Relaxed structures from a DFT study of IrH adsorbed on Si-terminated IrSi(011) (axes b < a < c)

They can include metastable forms and reference structures, such as a clean host or a free molecule. Learned potentials proposed many of the starting structures, and made any amorphous part.

A slab (HIr49Si48), relaxed in rev-vdW-DF2 with the first 48 atoms held:
98
Lattice="13.176 0 0 -5.5698 11.9409 0 0 0 22.5" pbc="T T F"
Si 6.923 2.416 6
Si -0.296 2.818 6
Si 2.237 5.401 6
Si 8.194 5.803 6
Si -2.449 8.386 6
Si 3.507 8.788 6
Si 6.04 11.371 6
Si -1.179 11.774 6
Ir 0.398 0.6 6.788
Ir 4.62 2.107 6.788
Ir 8.888 3.585 6.788
Ir -0.066 5.092 6.788
Ir 4.201 6.571 6.788
Ir 8.423 8.078 6.788
Ir -0.485 9.556 6.788
Ir 3.737 11.063 6.788
Ir 6.696 0.194 7.05
Ir 10.963 1.672 7.05
Ir 2.009 3.179 7.05
Ir 6.277 4.657 7.05
Ir -2.677 6.164 7.05
Ir 1.59 7.643 7.05
Ir 5.812 9.15 7.05
Ir -3.096 10.628 7.05
Si 2.703 0.961 7.837
Si 8.66 1.364 7.837
Si 11.193 3.947 7.837
Si 3.973 4.349 7.837
Si 6.506 6.932 7.837
Si -0.713 7.334 7.837
Si 1.82 9.917 7.837
Si 7.777 10.319 7.837
Si 12.434 0.724 8.916
Si 5.215 1.126 8.916
Si 7.747 3.709 8.916
Si 0.528 4.111 8.916
Si 3.061 6.694 8.916
Si 9.018 7.096 8.916
Si -1.625 9.68 8.916
Si 4.331 10.082 8.916
Ir 10.131 0.415 9.704
Ir 1.222 1.894 9.704
Ir 5.444 3.401 9.704
Ir 9.712 4.879 9.704
Ir 0.758 6.386 9.704
Ir 5.025 7.864 9.704
Ir -3.929 9.371 9.704
Ir 0.339 10.849 9.704
Ir 7.545 1.526 9.935
Ir -1.371 2.989 9.917
Ir 2.837 4.49 9.91
Ir 7.102 5.949 9.927
Ir -1.843 7.478 9.922
Ir 2.429 8.949 9.918
Ir 6.644 10.452 9.917
Ir -2.259 11.934 9.919
Si 3.501 2.278 10.745
Si 2.636 11.227 10.741
Si 9.535 2.657 10.762
Si -1.188 5.278 10.767
Si 4.806 5.641 10.753
Si 7.334 8.225 10.786
Si 0.141 8.621 10.751
Si -4.553 11.606 10.751
Si 8.57 5.125 11.766
Si 0.117 2.153 11.87
Si 6.094 2.491 11.852
Si 1.469 5.509 11.889
Si 3.927 8.116 11.89
Si -3.238 8.51 11.87
Si -0.773 11.1 11.882
Si 5.263 11.455 11.881
Ir 6.84 0.265 12.573
Ir 10.969 1.863 12.597
Ir 2.164 3.299 12.594
Ir -2.549 6.315 12.593
Ir 1.612 7.822 12.61
Ir 5.987 9.253 12.593
Ir -3.071 10.834 12.61
Ir 6.301 4.805 12.686
Ir 4.193 1.355 12.803
Ir 8.273 2.821 12.755
Ir -0.494 4.331 12.8
Ir 3.719 5.876 12.832
Ir -0.995 8.865 12.802
Ir 3.329 10.303 12.801
Ir 7.492 11.863 12.81
Ir 8.024 7.406 12.965
Si 9.094 0.644 13.415
Si 1.856 1.091 13.431
Si -0.297 6.615 13.423
Si 0.979 10.018 13.42
Si 4.404 3.619 13.47
Si 5.679 7.05 13.467
Si 8.232 9.668 13.469
Si 10.546 3.888 13.751
Ir 8.678 5.089 14.137
H 9.131 6.234 15.194

A slab (HIr49Si48), relaxed in rev-vdW-DF2 with the first 48 atoms held:
98
Lattice="13.176 0 0 -5.5698 11.9409 0 0 0 22.5" pbc="T T F"
Si 6.923 2.416 6
Si -0.296 2.818 6
Si 2.237 5.401 6
Si 8.194 5.803 6
Si -2.449 8.386 6
Si 3.507 8.788 6
Si 6.04 11.371 6
Si -1.179 11.774 6
Ir 0.398 0.6 6.788
Ir 4.62 2.107 6.788
Ir 8.888 3.585 6.788
Ir -0.066 5.092 6.788
Ir 4.201 6.571 6.788
Ir 8.423 8.078 6.788
Ir -0.485 9.556 6.788
Ir 3.737 11.063 6.788
Ir 6.696 0.194 7.05
Ir 10.963 1.672 7.05
Ir 2.009 3.179 7.05
Ir 6.277 4.657 7.05
Ir -2.677 6.164 7.05
Ir 1.59 7.643 7.05
Ir 5.812 9.15 7.05
Ir -3.096 10.628 7.05
Si 2.703 0.961 7.837
Si 8.66 1.364 7.837
Si 11.193 3.947 7.837
Si 3.973 4.349 7.837
Si 6.506 6.932 7.837
Si -0.713 7.334 7.837
Si 1.82 9.917 7.837
Si 7.777 10.319 7.837
Si 12.434 0.724 8.916
Si 5.215 1.126 8.916
Si 7.747 3.709 8.916
Si 0.528 4.111 8.916
Si 3.061 6.694 8.916
Si 9.018 7.096 8.916
Si -1.625 9.68 8.916
Si 4.331 10.082 8.916
Ir 10.131 0.415 9.704
Ir 1.222 1.894 9.704
Ir 5.444 3.401 9.704
Ir 9.712 4.879 9.704
Ir 0.758 6.386 9.704
Ir 5.025 7.864 9.704
Ir -3.929 9.371 9.704
Ir 0.339 10.849 9.704
Ir 7.529 1.507 9.922
Ir -1.374 2.979 9.918
Ir 2.841 4.482 9.917
Ir 7.114 5.964 9.919
Ir -1.828 7.496 9.935
Ir 2.432 8.959 9.917
Ir 6.641 10.461 9.91
Ir -2.271 11.92 9.927
Si -1.166 5.257 10.741
Si 7.305 8.248 10.745
Si 3.531 2.254 10.787
Si 9.514 2.651 10.751
Si 4.82 5.636 10.75
Si 0.162 8.627 10.762
Si 2.615 11.248 10.768
Si -4.567 11.611 10.753
Si -0.802 11.095 11.766
Si 0.124 2.145 11.89
Si 6.135 2.539 11.87
Si 8.6 5.13 11.882
Si 1.459 5.485 11.881
Si 3.92 8.124 11.87
Si -3.279 8.462 11.852
Si 5.272 11.479 11.889
Ir 6.823 0.345 12.596
Ir 10.985 1.852 12.609
Ir 2.184 3.282 12.594
Ir 6.302 4.863 12.609
Ir -2.533 6.235 12.573
Ir 1.596 7.834 12.596
Ir 5.967 9.269 12.595
Ir -3.071 10.775 12.686
Ir 8.378 2.895 12.801
Ir -0.474 4.332 12.802
Ir 3.689 5.892 12.81
Ir 7.996 7.325 12.803
Ir -1.1 8.791 12.755
Ir 3.31 10.302 12.802
Ir 7.522 11.846 12.832
Ir 4.222 1.435 12.966
Si 9.077 0.645 13.424
Si 10.352 4.048 13.42
Si -0.279 6.615 13.415
Si 5.659 7.061 13.43
Si 1.876 1.079 13.467
Si 4.429 3.697 13.469
Si 8.207 9.589 13.47
Si 1.174 9.858 13.752
Ir -0.695 11.058 14.136
H 5.331 0.263 15.192

A slab (HIr49Si48), relaxed in rev-vdW-DF2 with the first 48 atoms held:
98
Lattice="13.176 0 0 -5.5698 11.9409 0 0 0 22.5" pbc="T T F"
Si 6.923 2.416 6
Si -0.296 2.818 6
Si 2.237 5.401 6
Si 8.194 5.803 6
Si -2.449 8.386 6
Si 3.507 8.788 6
Si 6.04 11.371 6
Si -1.179 11.774 6
Ir 0.398 0.6 6.788
Ir 4.62 2.107 6.788
Ir 8.888 3.585 6.788
Ir -0.066 5.092 6.788
Ir 4.201 6.571 6.788
Ir 8.423 8.078 6.788
Ir -0.485 9.556 6.788
Ir 3.737 11.063 6.788
Ir 6.696 0.194 7.05
Ir 10.963 1.672 7.05
Ir 2.009 3.179 7.05
Ir 6.277 4.657 7.05
Ir -2.677 6.164 7.05
Ir 1.59 7.643 7.05
Ir 5.812 9.15 7.05
Ir -3.096 10.628 7.05
Si 2.703 0.961 7.837
Si 8.66 1.364 7.837
Si 11.193 3.947 7.837
Si 3.973 4.349 7.837
Si 6.506 6.932 7.837
Si -0.713 7.334 7.837
Si 1.82 9.917 7.837
Si 7.777 10.319 7.837
Si 12.434 0.724 8.916
Si 5.215 1.126 8.916
Si 7.747 3.709 8.916
Si 0.528 4.111 8.916
Si 3.061 6.694 8.916
Si 9.018 7.096 8.916
Si -1.625 9.68 8.916
Si 4.331 10.082 8.916
Ir 10.131 0.415 9.704
Ir 1.222 1.894 9.704
Ir 5.444 3.401 9.704
Ir 9.712 4.879 9.704
Ir 0.758 6.386 9.704
Ir 5.025 7.864 9.704
Ir -3.929 9.371 9.704
Ir 0.339 10.849 9.704
Ir 3.316 0.013 9.928
Ir 7.532 1.508 9.914
Ir 2.84 4.487 9.925
Ir 7.117 5.968 9.921
Ir -1.843 7.475 9.922
Ir 2.431 8.954 9.918
Ir 6.667 10.494 9.94
Ir 11.781 2.971 9.957
Si 3.491 2.3 10.791
Si 9.492 2.652 10.782
Si -1.167 5.26 10.781
Si 4.826 5.638 10.759
Si 7.322 8.249 10.751
Si 0.138 8.626 10.753
Si 2.625 11.236 10.75
Si -4.523 11.622 10.781
Si 0.097 2.219 11.762
Si 6.194 2.566 11.874
Si 8.636 5.171 11.881
Si 1.483 5.539 11.885
Si 3.945 8.144 11.887
Si -3.215 8.502 11.881
Si -0.759 11.126 11.867
Si 5.221 11.509 11.864
Ir 6.856 0.336 12.593
Ir 6.333 4.878 12.623
Ir -2.478 6.305 12.614
Ir 1.64 7.874 12.605
Ir 5.982 9.279 12.589
Ir -3.079 10.855 12.623
Ir 2.19 3.38 12.697
Ir 4.252 1.382 12.817
Ir 3.723 5.913 12.824
Ir 8.032 7.353 12.82
Ir -0.983 8.896 12.816
Ir 3.326 10.339 12.816
Ir 7.408 11.806 12.788
Ir 11.011 1.841 12.868
Ir 8.42 2.93 12.861
Ir -0.435 4.432 12.95
Si 4.454 3.667 13.441
Si 5.687 7.081 13.422
Si 8.232 9.629 13.434
Si 0.986 10.067 13.43
Si 9.06 0.664 13.476
Si 10.354 4.139 13.478
Si -0.225 6.7 13.47
Si 2.206 0.903 13.849
Ir 0.3 2.073 14.081
H 11.722 1.774 14.515

A slab (HIr49Si48), relaxed in rev-vdW-DF2 with the first 48 atoms held:
98
Lattice="13.176 0 0 -5.5698 11.9409 0 0 0 22.5" pbc="T T F"
Si 6.923 2.416 6
Si -0.296 2.818 6
Si 2.237 5.401 6
Si 8.194 5.803 6
Si -2.449 8.386 6
Si 3.507 8.788 6
Si 6.04 11.371 6
Si -1.179 11.774 6
Ir 0.398 0.6 6.788
Ir 4.62 2.107 6.788
Ir 8.888 3.585 6.788
Ir -0.066 5.092 6.788
Ir 4.201 6.571 6.788
Ir 8.423 8.078 6.788
Ir -0.485 9.556 6.788
Ir 3.737 11.063 6.788
Ir 6.696 0.194 7.05
Ir 10.963 1.672 7.05
Ir 2.009 3.179 7.05
Ir 6.277 4.657 7.05
Ir -2.677 6.164 7.05
Ir 1.59 7.643 7.05
Ir 5.812 9.15 7.05
Ir -3.096 10.628 7.05
Si 2.703 0.961 7.837
Si 8.66 1.364 7.837
Si 11.193 3.947 7.837
Si 3.973 4.349 7.837
Si 6.506 6.932 7.837
Si -0.713 7.334 7.837
Si 1.82 9.917 7.837
Si 7.777 10.319 7.837
Si 12.434 0.724 8.916
Si 5.215 1.126 8.916
Si 7.747 3.709 8.916
Si 0.528 4.111 8.916
Si 3.061 6.694 8.916
Si 9.018 7.096 8.916
Si -1.625 9.68 8.916
Si 4.331 10.082 8.916
Ir 10.131 0.415 9.704
Ir 1.222 1.894 9.704
Ir 5.444 3.401 9.704
Ir 9.712 4.879 9.704
Ir 0.758 6.386 9.704
Ir 5.025 7.864 9.704
Ir -3.929 9.371 9.704
Ir 0.339 10.849 9.704
Ir 7.524 1.506 9.912
Ir -1.376 2.973 9.915
Ir 2.843 4.492 9.918
Ir 7.108 5.952 9.911
Ir -1.849 7.479 9.905
Ir 2.423 8.943 9.914
Ir 6.645 10.471 9.903
Ir -2.264 11.927 9.923
Si 3.511 2.272 10.747
Si 9.512 2.644 10.748
Si -1.167 5.256 10.726
Si 7.337 8.239 10.68
Si 0.126 8.623 10.743
Si 2.627 11.231 10.729
Si 4.816 5.632 10.771
Si -4.539 11.589 10.767
Si 5.261 11.466 11.842
Si 0.113 2.133 11.883
Si 6.142 2.493 11.888
Si 8.582 5.107 11.87
Si 1.465 5.478 11.886
Si 3.898 8.068 11.876
Si -3.254 8.492 11.887
Si -0.784 11.096 11.887
Ir 5.912 9.218 12.406
Ir -2.542 6.256 12.534
Ir 6.849 0.278 12.586
Ir 10.993 1.84 12.615
Ir 2.16 3.263 12.602
Ir 6.285 4.829 12.6
Ir 1.601 7.816 12.591
Ir 7.969 7.323 12.745
Ir -3.076 10.795 12.662
Ir 4.197 1.346 12.807
Ir 8.383 2.873 12.809
Ir -0.493 4.333 12.79
Ir 3.699 5.879 12.849
Ir -1.003 8.848 12.809
Ir 3.317 10.3 12.773
Ir 7.491 11.813 12.81
Si 9.108 0.629 13.412
Si 1.86 1.045 13.44
Si 4.417 3.62 13.433
Si 10.355 4.048 13.406
Si -0.286 6.607 13.404
Si 0.983 10.007 13.412
Si 5.707 6.966 13.6
Si 8.286 9.564 13.592
Ir 6.494 8.761 14.863
H 5.639 9.549 15.986
